Relaxed crystal structures

CuBe2 (Fd-3m), relaxed in PBE:
{"group": "Fd-3m", "origin": 2, "cell": {"a": 5.998}, "sites": [["Cu", "8a", 0.125, 0.125, 0.125], ["Be", "16d", 0.5, 0.5, 0.5]]}

CuAl2 (Fm-3m), relaxed in PBE:
{"group": "Fm-3m", "cell": {"a": 5.783}, "sites": [["Cu", "4a", 0, 0, 0], ["Al", "8c", 0.25, 0.25, 0.25]]}

TiCuSi (Pnma), relaxed in PBE:
{"group": "Pnma", "cell": {"a": 6.209, "b": 3.747, "c": 7.153}, "sites": [["Ti", "4c", 0.019, 0.25, 0.6823], ["Cu", "4c", 0.1547, 0.25, 0.0677], ["Si", "4c", 0.7674, 0.25, 0.1173]]}

CuBe3 (R3m), relaxed in PBE:
{"group": "R3m", "cell": {"a": 4.207, "c": 20.598}, "sites": [["Cu", "3a", 0, 0, 0.3125], ["Cu", "3a", 0, 0, 0.6913], ["Cu", "3a", 0, 0, 0.8183], ["Be", "3a", 0, 0, 0.1908], ["Be", "3a", 0, 0, 0.0033], ["Be", "3a", 0, 0, 0.5035], ["Be", "9b", 0.5001, 0.4999, 0.253], ["Be", "9b", 0.4999, 0.5001, 0.7539]]}

Cu3Be7B2 (R3m), relaxed in PBE:
{"group": "R3m", "cell": {"a": 4.205, "c": 19.446}, "sites": [["Cu", "3a", 0, 0, 0.311], ["Cu", "3a", 0, 0, 0.6897], ["Cu", "3a", 0, 0, 0.8174], ["Be", "3a", 0, 0, 0.1886], ["B", "3a", 0, 0, 0.0022], ["B", "3a", 0, 0, 0.5028], ["Be", "9b", 0.5002, 0.4998, 0.2515], ["Be", "9b", 0.4987, 0.5013, 0.7536]]}

CuBe3 (P3m1), relaxed in PBE:
{"group": "P3m1", "cell": {"a": 4.208, "c": 6.898}, "sites": [["Be", "1b", "1/3", "2/3", 0.0625], ["Cu", "1b", "1/3", "2/3", 0.4445], ["Cu", "1c", "2/3", "1/3", 0.5701], ["Cu", "1c", "2/3", "1/3", 0.9616], ["Be", "1a", 0, 0, 0.0113], ["Be", "1a", 0, 0, 0.5109], ["Be", "3d", 0.8338, 0.1662, 0.26], ["Be", "3d", 0.167, 0.833, 0.763]]}

CuBe3 (P-4m2), relaxed in PBE:
{"group": "P-4m2", "cell": {"a": 4.204, "c": 5.958}, "sites": [["Be", "1a", 0, 0, 0], ["Cu", "1c", 0.5, 0.5, 0.5], ["Cu", "2g", 0, 0.5, 0.239], ["Be", "4j", 0.2497, 0, 0.375], ["Be", "4k", 0.2502, 0.5, 0.8747]]}
